Relaxed surfaces of ScBO3 (R-3c)

Miller indices refer to the conventional cell with roughly a = 4.7 Å, c = 15.2 Å. A slab's termination, or an adsorbate's site, needn't be the most stable one. Unless it was free, the lattice is the bulk crystal's, which may come from another functional.

A (10-14) slab (8 B, 24 O and 8 Sc atoms), relaxed in r2SCAN+rVV10:
40
Lattice="4.7566 0 0 0 7.4781 0 0 0 24.9058" pbc="T T F"
O 0.795 1.69 7.496
O 3.961 5.429 7.496
O 3.4 2.553 8.146
O 1.357 6.292 8.146
B 0.036 2.556 8.196
B 4.721 6.295 8.196
Sc 2.295 0.725 8.344
Sc 2.461 4.464 8.344
O 0.662 3.482 9.048
O 4.094 7.221 9.048
O 1.69 0.985 10.28
O 3.066 4.724 10.28
Sc 0.038 3.711 11.022
Sc 4.719 7.45 11.022
B 2.387 1.868 11.085
O 3.76 1.866 11.053
O 0.997 5.605 11.053
B 2.37 5.607 11.085
O 1.701 2.744 11.886
O 3.055 6.483 11.886
O 0.677 0.281 13.02
O 4.08 4.02 13.02
B 4.748 1.157 13.82
B 0.009 4.896 13.82
O 3.375 1.159 13.853
Sc 2.416 3.053 13.884
O 1.381 4.898 13.853
Sc 2.341 6.792 13.884
O 0.688 2.041 14.626
O 4.068 5.78 14.626
O 3.041 3.282 15.858
O 1.716 7.021 15.858
Sc 0.083 2.301 16.561
Sc 4.674 6.04 16.561
B 2.343 0.47 16.71
B 2.414 4.209 16.71
O 3.735 0.473 16.76
O 1.021 4.212 16.76
O 1.583 1.335 17.41
O 3.173 5.074 17.41

A (01-12) slab (6 B, 18 O and 6 Sc atoms), relaxed in r2SCAN+rVV10:
30
Lattice="4.7566 0 0 0 5.7704 0 0 0 25.7687" pbc="T T F"
O 1.129 4.943 7.691
B 4.608 4.869 8.066
O 3.784 0.225 8.284
O 4.02 3.653 8.459
Sc 2.351 4.733 9.208
Sc 4.648 1.839 9.273
O 1.69 2.748 9.901
O 0.801 0.097 10.193
B 2.349 2.279 11.027
O 3.735 2.31 11.034
B 0.034 5.239 11.135
O 3.415 5.227 11.085
O 1.69 1.782 12.12
O 0.696 4.597 12.167
Sc 0 2.774 12.884
Sc 2.378 5.659 12.884
O 4.061 0.951 13.602
O 3.067 3.766 13.648
B 4.723 0.31 14.633
O 1.342 0.322 14.683
O 1.022 3.238 14.734
B 2.408 3.27 14.741
O 3.955 5.451 15.575
O 3.066 2.801 15.868
Sc 0.109 3.709 16.496
Sc 2.406 0.815 16.561
O 0.737 1.895 17.31
O 0.973 5.323 17.485
B 0.149 0.679 17.703
O 3.627 0.605 18.078

A (10-17) slab (24 B, 72 O and 24 Sc atoms), relaxed in r2SCAN+rVV10:
120
Lattice="9.5132 0 0 -2.3783 10.8693 0 0 0 26.5925" pbc="T T F"
O 3.631 4.267 7.388
O 5.963 4.48 7.484
O 8.305 4.504 7.613
B 4.687 4.96 7.754
O 1.119 4.905 8.031
B -0.143 5.255 8.066
Sc 6.94 6.154 8.094
O 0.961 0.625 8.396
O 5.795 1.037 8.381
O 4.786 6.199 8.399
Sc 7.106 3.115 8.551
Sc 2.354 3.516 8.618
O -0.629 6.48 8.583
O 8.291 1.465 8.812
B 0.155 1.553 8.933
O 3.472 1.615 8.876
B 4.82 1.798 8.957
O 6.527 7.854 9.344
O 1.712 7.931 9.468
O 0.658 2.651 9.612
O 5.338 2.897 9.644
Sc 0.027 10.832 9.561
Sc 4.691 10.824 9.563
O 3.841 8.963 9.724
B 2.447 8.972 9.841
B 7.19 8.941 9.873
O -0.949 8.997 9.902
O 7.788 4.249 10.281
Sc 4.713 7.122 10.259
O 3.077 4.33 10.375
Sc 0.108 7.205 10.37
O 6.468 10.001 10.408
O 1.867 10.129 10.374
B 7.17 5.316 10.924
O 1.01 5.356 10.94
B 2.378 5.383 10.927
O 5.795 5.38 10.892
O 1.736 0.689 11.348
O 6.453 0.721 11.331
Sc 0.02 3.554 11.361
Sc 4.754 3.623 11.454
O 7.892 6.335 11.478
O 3.089 6.43 11.462
O 8.521 1.742 11.851
B 2.405 1.77 11.904
O 3.777 1.774 11.882
B 7.151 1.772 11.899
O 5.443 7.908 12.163
O 0.722 7.974 12.281
Sc 2.346 10.786 12.311
Sc 7.141 10.77 12.294
O 1.703 2.815 12.443
O 6.464 2.824 12.449
B 4.772 8.961 12.729
O -1.373 8.989 12.796
B 0.006 9.004 12.826
O 3.394 9.002 12.751
O -0.673 4.307 13.226
O 4.042 4.385 13.296
Sc 2.392 7.214 13.33
Sc 7.121 7.18 13.262
O 5.471 10.009 13.297
O 0.673 10.087 13.366
B -0.006 5.391 13.766
O 1.373 5.406 13.797
O 6.12 5.392 13.842
B 4.741 5.434 13.863
O 0.676 0.71 14.15
O 5.427 0.701 14.143
Sc 2.372 3.625 14.298
Sc 7.167 3.608 14.282
O -0.722 6.42 14.311
O 4.07 6.486 14.429
B -0.027 1.755 14.689
O 3.371 1.783 14.741
B 4.74 1.752 14.693
O 8.114 1.751 14.711
O 6.424 7.964 15.131
O 1.621 8.059 15.115
Sc 4.759 10.771 15.138
O 0.642 2.836 15.244
Sc -0.02 10.84 15.231
O 5.438 2.804 15.262
O -1.01 9.039 15.653
O 3.718 9.014 15.701
B 7.135 9.011 15.665
B 2.344 9.078 15.669
O 7.646 4.265 16.218
O 3.045 4.393 16.184
Sc -0.108 7.189 16.223
O 6.436 10.064 16.217
Sc 4.8 7.273 16.334
O 1.726 10.146 16.312
O 0.949 5.397 16.691
B 2.323 5.453 16.719
B 7.066 5.423 16.752
O 6.554 0.628 16.948
O 5.672 5.431 16.869
O 1.72 0.874 16.98
Sc -0.027 3.563 17.031
Sc 4.822 3.57 17.03
O 7.801 6.463 17.125
O 2.986 6.541 17.248
B 7.071 1.727 17.635
O 8.42 1.91 17.717
B 2.224 1.972 17.66
O 3.601 2.06 17.78
Sc 0.025 0.009 17.974
Sc 4.786 0.41 18.041
O 0.629 7.914 18.009
O 6.096 2.488 18.212
O 1.417 2.9 18.197
O 4.727 8.195 18.193
Sc 2.573 8.241 18.498
B 0.143 9.139 18.526
O -1.119 9.49 18.561
B 4.826 9.434 18.838
O 1.208 9.89 18.98
O 3.55 9.914 19.108
O 5.882 10.127 19.204
